Relaxed structures: Fd-3m C(110) on I4/mmm Bi2O2Se(112)

8 cells of C(110) on 2 of Bi2O2Se(112), with [1-12] along [3-1-1]; the film is strained by +3.9% and −1.1% in the plane and +0.1% along its normal. The learned potential PET-MAD placed the film on the substrate, for up to three pairs of terminations. DFT then relaxed up to 6 Å on each side of the interface, with the rest of the substrate held and the rest of the film rigid, and the same atoms of each slab alone.

The strained slab of Fd-3m C(110) alone (C176H16), relaxed in r2SCAN+rVV10:
192
Lattice="5.4935 6.7008 0 -5.4935 6.7008 0 0 0 26.88" pbc="T T F"
C -0.049 2.111 6.81
C 0.252 3.523 6.812
C -0.738 4.625 6.81
C -3.866 5.195 6.809
C 2.698 5.462 6.814
C -0.434 6.036 6.81
C -4.854 6.298 6.81
C 3.004 6.874 6.813
C -1.425 7.137 6.81
C -4.554 7.71 6.811
C 2.008 7.971 6.812
C -1.121 8.549 6.813
C 2.313 9.382 6.811
C -2.111 9.65 6.813
C 1.325 10.485 6.807
C -1.806 11.061 6.815
C -1.046 1.866 7.867
C -2.177 2.926 7.865
C 1.254 3.763 7.868
C -1.738 4.38 7.865
C 1.696 5.216 7.867
C -2.87 5.442 7.869
C 0.565 6.279 7.867
C -2.423 6.893 7.865
C 4.003 7.115 7.87
C 1.008 7.731 7.868
C -3.557 7.952 7.869
C -0.121 8.795 7.869
C -3.107 9.402 7.871
C 0.329 10.245 7.866
C -0.805 11.304 7.871
C -0.358 12.755 7.868
C -0.152 2.086 9.162
C 0.356 3.548 9.162
C -0.842 4.6 9.158
C -3.764 5.219 9.163
C 2.592 5.437 9.159
C -0.33 6.061 9.163
C -4.957 6.273 9.161
C 3.102 6.898 9.163
C -1.529 7.11 9.159
C -4.45 7.735 9.164
C 1.906 7.951 9.16
C -1.014 8.569 9.162
C 2.422 9.409 9.159
C -2.209 9.623 9.162
C 1.222 10.457 9.162
C -1.705 11.086 9.163
C -1.011 1.876 10.415
C -2.215 2.926 10.414
C 1.219 3.763 10.414
C -1.698 4.389 10.415
C 1.735 5.226 10.415
C -2.901 5.438 10.414
C 0.532 6.276 10.414
C -2.385 6.902 10.415
C 3.966 7.114 10.414
C 1.049 7.739 10.415
C -3.588 7.951 10.414
C -0.154 8.789 10.414
C -3.072 9.414 10.415
C 0.362 10.252 10.415
C -0.841 11.302 10.414
C -0.325 12.765 10.415
C -0.155 2.088 11.674
C 0.362 3.551 11.674
C -0.841 4.601 11.674
C -3.758 5.226 11.674
C 2.592 5.439 11.674
C -0.325 6.064 11.674
C -4.961 6.276 11.674
C 3.109 6.901 11.674
C -1.528 7.114 11.674
C -4.445 7.739 11.674
C 1.905 7.951 11.674
C -1.012 8.577 11.674
C 2.422 9.414 11.674
C -2.215 9.627 11.674
C 1.219 10.464 11.674
C -1.698 11.089 11.674
C -1.011 1.876 12.933
C -2.215 2.926 12.933
C 1.219 3.763 12.933
C -1.698 4.389 12.933
C 1.735 5.226 12.933
C -2.901 5.438 12.933
C 0.532 6.276 12.933
C -2.385 6.902 12.933
C 3.966 7.114 12.933
C 1.049 7.739 12.933
C -3.588 7.951 12.933
C -0.154 8.789 12.933
C -3.072 9.414 12.933
C 0.362 10.252 12.933
C -0.841 11.302 12.933
C -0.325 12.765 12.933
C -0.155 2.088 14.192
C 0.362 3.551 14.192
C -0.841 4.601 14.192
C -3.758 5.226 14.192
C 2.592 5.439 14.192
C -0.325 6.064 14.192
C -4.961 6.276 14.192
C 3.109 6.901 14.192
C -1.528 7.114 14.192
C -4.445 7.739 14.192
C 1.905 7.951 14.192
C -1.012 8.577 14.192
C 2.422 9.414 14.192
C -2.215 9.627 14.192
C 1.219 10.464 14.192
C -1.698 11.089 14.192
C -1.011 1.876 15.451
C -2.215 2.926 15.451
C 1.219 3.763 15.451
C -1.698 4.389 15.451
C 1.735 5.226 15.451
C -2.901 5.438 15.451
C 0.532 6.276 15.451
C -2.385 6.902 15.451
C 3.966 7.114 15.451
C 1.049 7.739 15.451
C -3.588 7.951 15.451
C -0.154 8.789 15.451
C -3.072 9.414 15.451
C 0.362 10.252 15.451
C -0.841 11.302 15.451
C -0.325 12.765 15.451
C -0.154 2.088 16.705
C 0.363 3.551 16.705
C -0.841 4.601 16.705
C -3.757 5.226 16.705
C 2.592 5.439 16.705
C -0.324 6.064 16.705
C -4.961 6.276 16.705
C 3.11 6.901 16.705
C -1.528 7.114 16.705
C -4.444 7.739 16.705
C 1.906 7.952 16.705
C -1.01 8.577 16.705
C 2.423 9.414 16.705
C -2.214 9.627 16.705
C 1.219 10.464 16.705
C -1.697 11.089 16.705
C -1.013 1.876 17.962
C -2.211 2.926 17.962
C 1.223 3.764 17.962
C -1.7 4.388 17.962
C 1.733 5.226 17.962
C -2.897 5.439 17.962
C 0.536 6.277 17.962
C -2.387 6.901 17.962
C 3.97 7.114 17.962
C 1.047 7.739 17.962
C -3.584 7.952 17.962
C -0.15 8.789 17.962
C -3.073 9.414 17.962
C 0.36 10.252 17.962
C -0.837 11.302 17.962
C -0.327 12.764 17.962
C -0.131 2.087 19.192
C 0.342 3.553 19.192
C -0.818 4.6 19.192
C -3.778 5.228 19.192
C 2.615 5.438 19.192
C -0.344 6.065 19.192
C -4.938 6.275 19.192
C 3.089 6.903 19.192
C -1.505 7.113 19.192
C -4.464 7.74 19.192
C 1.929 7.95 19.192
C -1.031 8.578 19.192
C 2.402 9.416 19.192
C -2.192 9.626 19.192
C 1.242 10.463 19.192
C -1.718 11.091 19.192
H -0.712 1.925 20.101
H 0.925 3.713 20.1
H -1.399 4.438 20.101
H 2.035 5.276 20.101
H -3.195 5.389 20.1
H 0.239 6.226 20.1
H -2.085 6.951 20.101
H 3.672 7.064 20.1
H 1.348 7.789 20.101
H -3.881 7.901 20.1
H -0.448 8.739 20.1
H -2.772 9.464 20.101
H 2.985 9.577 20.1
H 0.662 10.301 20.101
H -1.135 11.252 20.1
H -0.025 12.814 20.101
